Relaxed structures: amorphous Sb5Se82S13

A learned potential made each cell by melting and quenching, and DFT then relaxed it at 0 K.

A cell of the glass, with its volume free (S13Sb4Se80), relaxed in r2SCAN+rVV10:
97
Lattice="14.352 0 0 0 14.352 0 0 0 14.352" pbc="T T T"
Se 0.394 1.241 0.121
Se 6.375 1.457 0.123
Se 11.207 6.657 0.197
Se 4.633 6.123 0.374
S 3.757 13.711 0.392
Se 11.656 8.913 0.707
S 7.22 3.384 0.826
Se 0.376 11.679 0.783
Se 9.368 3.226 1.167
Se 6.9 8.615 1.23
Se 3.269 3.125 1.323
Se 7.628 12.266 1.274
Se 0.367 6.242 1.394
Se 9.984 12.27 1.38
Se 0.929 2.932 1.727
Se 0.832 8.494 1.902
Sb 6.93 0.187 2.334
Sb 13.596 13.517 2.334
S 12.188 2.636 2.494
Se 4.503 13.541 2.479
Se 5.576 9.678 2.869
Se 11.873 9.06 3.028
Se 4.281 2.47 3.33
Se 1.205 0.454 3.552
Se 10.564 1.452 3.563
Se 12.3 4.523 3.591
Se 4.356 7.78 3.608
Se 9.722 9.751 3.767
Se 0.124 11.523 3.781
Se 2.138 8.431 3.867
Se 6.666 5.351 4.028
Se 4.626 4.382 4.685
Se 8.447 4.036 4.793
S 1.391 4.526 4.856
Se 1.623 12.926 4.979
Se 8.925 8.091 5.24
Se 13.712 3.808 5.359
Se 8.289 13.262 5.355
Se 4.855 11.876 5.454
Se 11.115 1.334 5.794
Se 7.098 11.322 5.842
Se 12.06 13.45 5.857
Se 13.302 9.633 6.142
Se 6.16 1.815 6.192
Se 1.829 6.017 6.417
Se 3.899 0.841 6.691
Se 9.351 5.111 6.704
Se 12.499 7.527 6.805
Se 1.193 9.781 6.849
Se 7.641 0.35 7.149
Se 9.206 9.108 7.311
Se 13.751 13.304 7.4
Se 4.389 13.103 7.478
S 5.813 6.861 7.819
Se 4.282 8.467 7.877
Se 2.477 4.56 8.187
Se 0.568 3.229 8.319
Se 10.96 7.963 8.498
Se 8.759 3.924 8.652
Se 13.228 4.883 8.702
Se 5.418 10.24 8.954
S 1.145 10.365 8.977
S 10.508 2.641 9.075
Se 12.528 12.59 9.345
Se 6.007 1.728 9.716
Se 8.256 12.065 9.772
Se 6.038 6.147 9.876
Sb 1.298 8.044 9.898
Se 11.876 3.876 10.294
Se 9.489 13.958 10.306
Se 2.534 1.524 10.486
Se 7.564 7.85 10.679
S 13.112 14.087 10.834
Sb 3.723 10.991 10.882
Se 4.521 0.379 10.968
Se 7.45 2.532 11.364
Se 13.473 8.077 11.356
S 3.621 4.791 11.485
Se 9.381 6.671 11.464
Se 3.015 8.661 11.741
Se 8.618 10.722 11.742
Se 0.639 13.284 11.728
Se 14.154 5.917 12.008
Se 2.26 3.16 12.149
Se 8.343 0.5 12.181
Se 10.87 10.979 12.233
S 5.369 11.26 12.724
Se 14.194 11.363 12.834
Se 13.465 2.399 12.859
Se 5.294 4.707 12.943
S 11.307 1.807 13.035
S 10.296 3.522 13.47
Se 10.794 12.904 13.637
Se 1.466 6.086 13.671
Se 8.985 6.567 13.841
S 5.386 8.116 14.074
Se 3.616 11.624 14.075

A cell of the glass, with its volume free (S13Sb6Se83), relaxed in r2SCAN+rVV10:
102
Lattice="14.5692 0 0 0 14.5692 0 0 0 14.5692" pbc="T T T"
Se 12.259 13.985 0.083
Se 8.141 2.687 0.191
Se 7.697 8.597 0.323
Se 10.915 12.042 0.43
Se 8.694 12.774 0.357
Se 13.963 10.721 0.645
Se 6.349 1.19 0.715
Se 13.48 8.288 0.737
Se 10.069 8.84 0.658
Se 2.272 9.083 0.94
Se 3.283 0.09 1.278
S 3.61 7.361 1.386
Se 5.099 11.446 1.382
Se 10.745 4.864 1.695
Se 7.236 7.05 1.987
S 4.342 3.764 2.142
Se 0.345 1.533 2.341
S 8.091 12.645 2.494
Se 3.602 12.777 2.612
Se 12.771 4.472 2.818
Se 14.521 11.244 2.829
Se 2.408 4.557 2.86
Se 12.831 7.885 2.896
Sb 6.957 0.225 3.03
Se 12.735 2.097 3.001
S 4.077 7.369 3.351
Se 6.097 8.321 3.628
Se 8.984 1.729 3.676
Se 5.824 4.202 3.705
Se 0.447 7.429 3.776
Se 12.425 11.687 3.9
Se 1.651 2.638 3.984
Se 9.17 9.048 4.129
Se 12.596 13.833 4.736
S 2.625 10.071 5.236
Se 8.865 7.133 5.449
Se 9.41 0.369 5.584
Sb 5.086 2.738 5.727
Se 9.779 10.643 5.81
Se 2.798 13.734 5.825
Se 6.575 12.649 5.889
Sb 11.149 4.306 6.03
Se 1.073 11.385 6.018
Se 14.567 7.526 6.071
Se 13.785 4.1 6.209
Se 11.111 6.895 6.217
Se 1.091 0.576 6.278
S 4.27 6.429 6.38
Se 13.758 9.69 6.402
Se 7.238 3.859 6.653
Se 7.398 0.117 6.779
Se 3.424 4.537 6.847
Se 13.535 13.626 6.918
Se 4.013 9.78 6.981
Se 7.777 10.969 7.002
Se 11.14 12.694 7.632
Sb 6.337 6.783 8.057
Se 12.037 1.739 8.191
Se 3.681 13.301 8.169
Se 13.99 3.038 8.305
Se 10.66 3.672 8.541
S 2.703 8.922 8.488
Se 8.735 6.066 9.024
Se 13.423 6.734 9.081
Sb 7.418 3.867 9.314
Se 2.922 2.059 9.407
Se 2.093 14.351 9.383
Se 6.185 9.011 9.518
Sb 13.781 9.285 9.491
S 11.333 9.523 9.501
S 5.371 5.213 9.643
Se 1.028 5.925 9.561
Se 11.277 11.737 9.738
Se 5.107 1.514 10.012
Se 2.534 10.584 10.087
Se 8.413 14.204 10.329
Se 12.632 14.408 10.907
Se 8.349 12.065 11.275
S 0.695 4.792 11.384
S 6.947 8.387 11.445
Se 13.153 2.173 11.467
Se 4.672 12.816 11.52
Se 9.637 1.152 11.637
Se 1.967 9.16 11.825
Se 4.849 0.54 12.118
Se 10.22 6.909 12.068
Se 14.16 9.17 12.173
Se 8.02 2.699 12.432
S 4.35 4.245 12.67
Se 12.083 5.664 12.748
Se 5.266 7.747 12.752
Se 6.489 12.058 12.768
Se 13.434 13.263 12.755
Se 1.73 1.239 12.998
Se 10.575 9.065 12.956
Se 1.398 5.952 13.176
Se 5.925 5.59 13.448
Se 14.114 2.112 13.567
S 2.766 4.391 13.928
Se 11.109 4.024 14.121
Se 1.831 13.788 14.096
Se 3.621 10.592 14.324

A cell of the glass, with its volume free (S13Sb4Se81), relaxed in r2SCAN+rVV10:
98
Lattice="14.4837 0 0 0 14.4837 0 0 0 14.4837" pbc="T T T"
Se 7.8 7.863 0.06
Se 11.358 2.97 0.242
Se 1.789 2.374 0.39
Se 13.894 12.318 0.52
Se 9.855 8.881 0.632
Se 8.15 13.662 0.571
Se 4.222 13.8 0.818
Se 13.965 5.756 0.881
Se 3.545 10.126 0.99
Se 5.245 11.69 1.211
S 13.467 14.458 1.433
Sb 10.7 5.027 1.702
Se 9.27 10.81 1.775
Se 8.136 4.392 1.953
Se 5.12 6.26 2.062
Se 0.189 11.134 2.315
Se 7.475 6.633 2.431
Se 4.546 0.569 2.813
Se 0.078 6.833 2.836
Se 2.503 7.068 2.837
Se 6.851 0.777 2.934
Se 2.944 9.312 3.204
Se 12.866 9.901 3.231
Se 13.507 14.176 3.527
Se 10.154 7.798 3.643
S 6.552 9.308 3.606
S 2.339 3.744 3.731
S 11.366 3.919 3.842
Se 8.546 9.849 3.97
S 1.23 14.284 4.037
Se 7.56 13.258 4.096
Se 11.625 11.404 4.625
Se 9.619 14.196 4.609
Se 12.126 5.73 4.84
Se 0.552 3.185 4.906
S 3.714 4.486 5.008
Se 6.595 6.339 4.984
Se 5.022 2.716 5.428
Sb 7.353 3.986 5.505
S 10.324 6.729 5.639
Se 4.116 12.864 5.606
Se 1.142 1.084 5.81
S 1.055 7.032 6.077
Se 13.706 8.261 6.218
Se 9.365 1.13 6.473
Se 2.58 11.313 6.541
Se 11.149 10.373 6.62
Se 5.909 9.323 6.761
Se 7.141 11.228 7.079
Se 5.626 13.109 7.343
Se 12.12 3.163 7.369
Se 13.681 13.043 7.425
Sb 1.833 8.402 7.98
Se 6.867 4.289 8.07
Se 1.393 12.587 8.113
Se 12.744 7.221 8.154
Se 2.859 3.427 8.342
Se 10.093 14.302 8.297
Se 12.581 11.221 8.421
Se 13.846 4.227 8.513
Se 3.994 6.968 8.486
Sb 8.102 6.441 8.651
Se 0.811 2.379 8.939
S 5.334 8.651 8.907
Se 10.424 3.128 9.046
Se 4.369 0.81 9.526
Se 10.332 5.391 9.617
Se 8.185 13.93 9.618
Se 0.067 7.407 9.693
S 3.962 2.96 10.145
Se 7.736 1.556 10.535
Se 8.266 10.5 10.458
Se 2.059 9.817 10.785
S 6.928 6.502 10.902
Se 11.711 8.928 10.853
Se 4.064 10.994 10.882
Se 12.113 13.587 10.957
Se 9.438 8.549 11.181
Se 13.651 11.9 11.492
Se 5.03 14.311 11.535
Se 13.905 1.872 12.031
Se 7.736 4.873 12.083
Se 3.307 12.861 12.194
Se 2.316 8.051 12.376
Se 9.012 1.736 12.529
Se 7.412 11.27 12.455
S 12.302 0.485 12.663
Se 12.386 10.333 12.682
Se 11.561 4.395 12.828
Se 1.404 1.066 12.943
Se 9.708 5.804 13.225
Se 9.242 12.578 13.345
Se 4.64 4.419 13.396
Se 13.554 7.607 13.873
Se 2.309 4.449 14.017
S 0.998 8.645 14.036
Se 7.442 1.342 14.152
Se 4.918 6.586 14.225

A cell of the glass, with its volume free (S13Sb6Se83), relaxed in r2SCAN+rVV10:
102
Lattice="14.6909 0 0 0 14.6909 0 0 0 14.6909" pbc="T T T"
Se 9.06 3.861 0.113
Se 13.835 5.133 0.212
Se 4.185 3.942 0.411
Se 2.308 5.315 0.352
S 12.148 6.586 0.467
Sb 5.038 7.776 0.591
Se 8.584 12.453 0.69
Se 2.11 9.725 0.838
Sb 0.802 12.006 1.021
Se 7.6 2.343 1.221
Se 4.192 10.683 1.432
Se 9.824 8.827 1.493
Se 13.887 0.157 1.583
Se 6.516 12.859 1.592
Se 13.801 3.776 2.136
Se 11.713 11.46 2.227
Se 11.721 0.43 2.345
Se 13.893 10.653 2.589
Se 6.352 7.335 2.821
Se 2.271 1.731 3.033
Se 8.514 2.26 3.383
Se 9.67 7.433 3.393
Se 3.648 14.486 3.44
S 5.634 0.874 3.586
Se 0.277 0.799 3.676
Se 11.412 13.225 3.736
Se 4.165 10.608 3.808
S 8.092 10.856 3.804
Se 6.762 13.705 3.837
Se 11.939 7.07 3.979
Se 14.359 4.781 4.175
Se 7.991 4.331 4.347
Sb 6.28 9.294 4.501
S 1.868 4.799 4.632
Se 5.781 4.286 5.092
Se 2.04 6.901 5.264
Se 1.298 12.17 5.263
Se 9.483 10.194 5.405
Sb 13.08 10.388 6.003
Se 12.15 7.947 6.152
Se 0.945 9.984 6.21
Se 9.524 0.543 6.261
Se 3.05 12.864 6.721
Se 4.516 1.215 6.778
Se 10.662 3.93 6.833
Se 6.107 2.904 7.001
Se 14.422 0.224 7.067
Se 1.035 2.194 7.061
Se 0.692 6.985 7.273
Se 5.28 7.678 7.254
Se 9.097 11.614 7.256
Se 10.664 13.363 7.268
Se 12.908 3.961 7.519
S 9.594 2.228 7.711
Se 8.573 6.704 7.953
Se 2.899 1.817 8.401
Se 4.143 5.966 8.429
S 12.866 0.81 8.583
Se 6.997 8.429 8.613
Se 12.415 10.458 8.57
Se 2.076 12.745 8.84
Se 5.913 13.544 8.92
Se 2.178 7.048 9.182
Se 10.42 7.159 9.214
Se 7.312 0.712 9.309
S 14.245 9.721 9.548
Se 12.951 4.727 9.769
S 14.101 7.715 9.764
Se 7.255 11.837 9.808
Se 2.818 10.726 9.861
S 12.627 14.048 9.947
S 6.021 2.059 10.476
Se 8.651 4.297 10.961
Se 13.141 2.917 11.216
Se 10.074 2.455 11.432
Se 9.844 6.222 11.396
S 14.137 14.35 11.379
Se 0.876 2.92 11.542
Se 3.69 4.152 11.571
Se 10.749 12.115 11.661
Se 0.154 12.295 11.716
Sb 5.503 5.994 11.755
Se 3.311 11.667 11.979
Se 7.197 12.113 12.122
Se 3.721 7.788 12.207
Se 12.074 8.67 12.188
Sb 1.895 5.792 12.402
Se 6.444 1.721 12.626
Se 10.162 10.029 12.567
Se 5.343 10.762 12.709
Se 5.189 14.477 13.079
Se 11.199 13.526 13.516
S 0.848 2.225 13.649
S 1.526 0.302 13.662
Se 10.84 2.957 13.66
Se 7.101 8.49 13.748
Se 13.86 11.541 13.718
Se 9.158 14.423 14.104
Se 13.063 8.415 14.308
Se 5.97 5.37 14.44
Se 9.037 7.38 14.516
Se 3.519 0.248 14.646

A cell of the glass, with its volume free (S13Sb4Se81), relaxed in r2SCAN+rVV10:
98
Lattice="14.4679 0 0 0 14.4679 0 0 0 14.4679" pbc="T T T"
Se 12.094 1.048 0.071
Se 5.022 1.7 0.242
Se 11.749 3.38 0.259
Se 1.009 13.253 0.617
Se 10.334 10.698 0.682
Se 12.354 7.436 1.151
Sb 4.837 12.554 1.424
Se 6.593 2.966 1.485
Se 4.732 8.768 1.51
Se 2.48 8.449 1.816
Se 2.23 4.978 1.93
Se 12.343 0.168 2.262
Se 8.686 0.465 2.45
Se 10.023 9.277 2.531
Se 10.408 13.341 2.579
Se 3.773 0.064 2.741
Se 7.726 8.962 2.661
Se 1.741 10.589 2.681
Se 3.292 3.224 3.139
Se 13.397 6.995 3.217
S 13.272 4.798 3.463
Se 11.129 4.369 3.826
Se 12.956 10.579 3.838
Se 7.401 11.101 3.75
S 2.543 13.473 4.328
Se 9.16 1.518 4.519
Se 5.199 7.503 4.515
Se 5.229 11.072 4.508
S 6.469 4.197 4.67
Se 0.739 10.129 4.73
S 14.134 0.884 5.13
Se 4.329 3.814 5.144
Se 1.792 6.075 5.289
Se 6.817 6.175 5.597
Se 11.655 10.91 5.673
Se 7.245 1.162 5.833
Se 3.403 7.735 5.969
Se 10.733 4.771 6.084
Se 10.808 8.704 6.241
Se 2.904 14.443 6.207
Se 1.246 1.814 6.255
Se 7.2 13.328 6.316
Se 12.783 14.117 6.404
S 5.426 10.251 6.622
Se 8.602 9.29 6.688
Se 11.066 2.58 6.971
Se 0.31 6.622 6.996
Se 0.03 12.879 7.592
Se 4.668 11.824 7.944
Se 8.639 12.969 8.131
Se 5.628 3.545 8.203
S 13.572 3.797 8.209
Se 7.811 4.338 8.198
Se 14.004 9.487 8.199
Se 2.537 10.952 8.576
Sb 9.151 2.156 8.729
Se 0.819 5.195 8.779
S 12.582 8.094 9.05
Se 8.25 9.673 9.006
Se 13.19 11.638 9.072
Se 14.051 1.963 9.28
Se 7.424 7.618 9.727
Se 11.392 14.166 9.781
Se 3.211 14.327 9.868
Se 7.417 13.907 9.966
Se 4.932 4.633 10.229
Se 3.228 7.804 10.178
Se 2.852 10.139 10.716
Se 10.267 3.26 10.823
Se 3.251 3.216 10.97
Se 9.202 6.668 10.969
Se 13.488 7.688 11.115
Se 1.161 13.828 11.15
Se 6.199 12.34 11.182
Sb 12.259 1.69 11.262
Se 4.333 1.145 11.414
Se 12.27 5.655 11.366
Se 10.318 13.13 11.637
Se 2.223 6.834 11.99
Se 13.949 4.219 12.123
Sb 12.415 10.293 12.068
S 0.87 1.122 12.346
S 7.314 4.386 12.875
Se 7.007 9.593 13.021
S 7.39 11.758 13.001
Se 8.26 6.39 13.089
Se 12.108 12.708 13.106
Se 10.423 9.152 13.33
Se 4.112 6.134 13.352
Se 4.737 9.464 13.619
Se 14.262 9.865 13.917
Se 2.944 4.318 14.223
S 14.05 7.691 14.199
Se 8.294 3.042 14.312
Se 2.805 11.952 14.283
Se 1.752 0.876 14.425
S 13.75 4.217 14.355
S 5.992 14.207 14.433

A cell of the glass, with its volume free (S13Sb6Se83), relaxed in r2SCAN+rVV10:
102
Lattice="14.7324 0 0 0 14.7324 0 0 0 14.7324" pbc="T T T"
Se 1.566 7.431 0.083
Se 14.169 8.121 0.163
Se 5.601 10.596 0.179
Se 3.457 13.855 0.212
Se 9.4 14.08 0.24
S 4.419 8.715 0.391
S 1.735 3.453 0.538
Se 10.721 7.874 0.618
Se 8.724 9.037 0.773
Se 12.233 12.69 0.783
Se 6.419 1.572 0.987
Se 8.179 4.627 1.062
Se 4.307 12.073 1.487
S 13.652 5.349 1.569
Se 14.003 11.326 1.582
Se 0.986 5.24 1.708
Se 13.705 1.398 2.058
Se 6.463 5.677 2.375
Se 10.608 6.318 2.423
S 4.31 8.444 2.396
S 8.801 13.866 2.419
Se 11.576 0.58 2.606
Se 7.689 12.023 2.637
S 5.644 0.594 2.815
Se 9.074 10.149 2.865
Se 2.548 9.715 3.045
Se 0.575 12.484 3.064
Se 2.126 0.877 3.43
Se 4.189 1.987 3.748
Se 10.53 2.431 3.678
Se 12.233 6.974 3.97
Se 1.095 8.129 3.98
Se 6.728 4.177 4.117
Se 11.852 11.849 4.635
Se 0.435 4.274 4.832
Se 13.89 12.761 5.092
Se 3.657 5.882 5.314
Se 8.553 5.014 5.354
Se 7.294 14.221 5.412
Se 10.873 8.227 5.511
S 6.989 9.788 5.496
Se 1.474 0.457 5.707
Se 13.947 1.033 5.756
Se 10.27 1.6 5.86
Se 2.532 3.899 5.907
Se 2.223 7.591 5.992
S 8.087 1.381 6.157
Se 12.173 10.008 6.204
Se 13.827 3.35 6.473
Se 8.522 10.923 6.454
Se 1.924 10.815 6.782
Se 7.649 6.504 6.897
Se 4.179 11.346 6.961
S 7.462 12.775 7.121
Se 5.509 9.214 7.395
Sb 13.429 6.289 8.046
S 11.166 5.393 8.429
Se 14.617 13.292 8.497
Se 4.105 14.002 8.514
Se 4.104 1.633 8.734
Se 7.425 5.136 8.81
Se 0.879 11.102 8.844
Se 11.749 1.867 8.939
Sb 10.331 7.649 8.977
Sb 10.815 12.626 8.964
Se 1.878 2.181 9.146
Se 5.133 4.801 9.155
Se 3.003 7.712 9.223
Se 12.76 8.524 9.194
Se 6.775 9.605 9.177
S 9.694 1.328 9.405
Se 5.836 13.294 9.939
Se 0.074 5.431 10.131
Se 13.034 13.29 10.18
Se 10.11 10.608 10.519
Se 4.518 6.523 10.615
Se 1.065 7.509 10.564
Se 9.575 14.185 10.605
Se 12.801 2.436 11.018
Se 4.185 10.171 11.056
Se 1.586 1.271 11.301
Se 6.792 3.091 11.384
Se 9.843 7.103 11.52
Se 1.609 12.568 11.83
Se 5.153 12.179 11.889
Sb 10.653 3.605 11.954
S 11.534 5.888 12.197
Se 2.164 10.327 12.337
Se 13.277 10.537 12.253
S 11.134 11.012 12.445
Se 3.237 2.467 12.466
Se 13.337 8.22 12.632
Se 8.074 1.78 12.852
Se 5.993 4.733 12.885
Se 2.248 4.406 13.295
Sb 6.032 0.272 13.468
Se 12.845 13.959 13.607
Se 7.948 5.723 13.775
Se 7.707 12.981 13.824
Se 1.326 13.433 13.99
Sb 13.453 1.758 14.217
Se 11.12 2.83 14.399
